Relaxed structures from a DFT study of CHCHCHCHCCHO adsorbed on Ir(211)

They can include metastable forms and reference structures, such as a clean host or a free molecule. Learned potentials proposed many of the starting structures, and made any amorphous part.

A slab (C6H5Ir72O), relaxed in rev-vdW-DF2 with the first 36 atoms held:
84
Lattice="10.5678 0 0 -2.1136 10.3543 0 0 0 25" pbc="T T F"
Ir 9.511 0.863 6
Ir 7.397 2.589 6
Ir 5.284 4.314 6
Ir 3.17 6.04 6
Ir 1.057 7.766 6
Ir -1.057 9.492 6
Ir 3.523 0 6.788
Ir 1.409 1.726 6.788
Ir -0.705 3.451 6.788
Ir 7.75 5.177 6.788
Ir 5.636 6.903 6.788
Ir 3.523 8.629 6.788
Ir 5.988 0.863 7.575
Ir 3.875 2.589 7.575
Ir 1.761 4.314 7.575
Ir -0.352 6.04 7.575
Ir 8.102 7.766 7.575
Ir 5.988 9.492 7.575
Ir 0 0 8.363
Ir 8.454 1.726 8.363
Ir 6.341 3.451 8.363
Ir 4.227 5.177 8.363
Ir 2.114 6.903 8.363
Ir 0 8.629 8.363
Ir 2.466 0.863 9.151
Ir 0.352 2.589 9.151
Ir 8.806 4.314 9.151
Ir 6.693 6.04 9.151
Ir 4.579 7.766 9.151
Ir 2.466 9.492 9.151
Ir 7.045 0 9.938
Ir 4.932 1.726 9.938
Ir 2.818 3.451 9.938
Ir 0.705 5.177 9.938
Ir -1.409 6.903 9.938
Ir 7.045 8.629 9.938
Ir 9.498 0.847 10.721
Ir 7.383 2.576 10.719
Ir 5.27 4.293 10.718
Ir 3.153 6.022 10.72
Ir 1.043 7.751 10.722
Ir -1.075 9.479 10.717
Ir 3.506 8.608 11.447
Ir 1.388 1.707 11.468
Ir 9.838 3.43 11.488
Ir 7.747 5.141 11.495
Ir 5.622 6.877 11.453
Ir 1.391 10.34 11.45
Ir 5.984 0.874 12.256
Ir 3.861 2.612 12.28
Ir 1.765 4.318 12.277
Ir -0.346 6.036 12.269
Ir 8.121 7.762 12.267
Ir 6.002 9.493 12.26
Ir 0.004 0.011 13.14
Ir 8.439 1.713 13.1
Ir 6.318 3.454 13.138
Ir 4.217 5.187 13.124
Ir 2.109 6.901 13.138
Ir 0.008 8.639 13.131
Ir 2.473 0.837 13.766
Ir 0.363 2.571 13.828
Ir 6.631 6.051 13.759
Ir 4.561 7.761 13.776
Ir 2.454 9.475 13.771
Ir 8.71 4.299 13.939
Ir 4.906 1.641 14.502
Ir 6.965 8.577 14.5
Ir 4.868 10.283 14.5
Ir 2.812 3.389 14.554
Ir 0.672 5.132 14.606
Ir 9.097 6.948 14.559
C 0.058 3.425 15.752
C 9.166 3.459 15.948
H 8.636 2.514 16.122
C -0.143 6.271 16.083
C 8.452 4.671 16.176
O 2.265 2.988 16.517
H 7.399 4.575 16.455
C 9.091 5.962 16.496
H 0.447 7.029 16.613
C 1.004 2.984 16.72
H 8.612 6.539 17.296
H 0.677 2.622 17.71

A slab (C6H5Ir72O), relaxed in rev-vdW-DF2 with the first 36 atoms held:
84
Lattice="10.5678 0 0 -2.1136 10.3543 0 0 0 25" pbc="T T F"
Ir 9.511 0.863 6
Ir 7.397 2.589 6
Ir 5.284 4.314 6
Ir 3.17 6.04 6
Ir 1.057 7.766 6
Ir -1.057 9.492 6
Ir 3.523 0 6.788
Ir 1.409 1.726 6.788
Ir -0.705 3.451 6.788
Ir 7.75 5.177 6.788
Ir 5.636 6.903 6.788
Ir 3.523 8.629 6.788
Ir 5.988 0.863 7.575
Ir 3.875 2.589 7.575
Ir 1.761 4.314 7.575
Ir -0.352 6.04 7.575
Ir 8.102 7.766 7.575
Ir 5.988 9.492 7.575
Ir 0 0 8.363
Ir 8.454 1.726 8.363
Ir 6.341 3.451 8.363
Ir 4.227 5.177 8.363
Ir 2.114 6.903 8.363
Ir 0 8.629 8.363
Ir 2.466 0.863 9.151
Ir 0.352 2.589 9.151
Ir 8.806 4.314 9.151
Ir 6.693 6.04 9.151
Ir 4.579 7.766 9.151
Ir 2.466 9.492 9.151
Ir 7.045 0 9.938
Ir 4.932 1.726 9.938
Ir 2.818 3.451 9.938
Ir 0.705 5.177 9.938
Ir -1.409 6.903 9.938
Ir 7.045 8.629 9.938
Ir 9.487 0.843 10.709
Ir 7.391 2.568 10.732
Ir 5.266 4.302 10.714
Ir 3.151 6.019 10.717
Ir 1.044 7.74 10.716
Ir -1.068 9.466 10.702
Ir 1.386 1.701 11.446
Ir 9.832 3.416 11.476
Ir 7.728 5.157 11.459
Ir 5.613 6.892 11.454
Ir 3.503 8.608 11.467
Ir 1.399 10.333 11.454
Ir 5.999 0.873 12.273
Ir 3.896 2.595 12.265
Ir 1.777 4.314 12.261
Ir -0.354 6.04 12.259
Ir 8.094 7.786 12.264
Ir 5.983 9.498 12.274
Ir 0.021 0.005 13.053
Ir 6.343 3.464 13.099
Ir 4.247 5.183 13.146
Ir 2.126 6.905 13.139
Ir -0.016 8.628 13.134
Ir 8.483 1.726 13.292
Ir 2.448 0.85 13.765
Ir 0.387 2.587 13.783
Ir 8.785 4.335 13.792
Ir 6.687 6.075 13.785
Ir 4.574 7.753 13.786
Ir 2.41 9.45 13.754
Ir 2.764 3.39 14.501
Ir 0.657 5.119 14.501
Ir 9.119 6.839 14.502
Ir 4.819 1.677 14.58
Ir 7.021 8.601 14.552
Ir 4.852 10.302 14.614
C 8.324 1.294 15.446
O 7.723 9.849 16.043
C 5.675 0.483 16.12
C 9.501 0.719 16.072
C 7.912 2.531 16.109
H 8.705 3.256 16.343
C 5.59 1.816 16.639
C 6.647 2.796 16.564
H 2.938 10.067 16.588
H 10.111 1.355 16.739
H 6.442 3.781 16.991
H 4.806 2.03 17.373
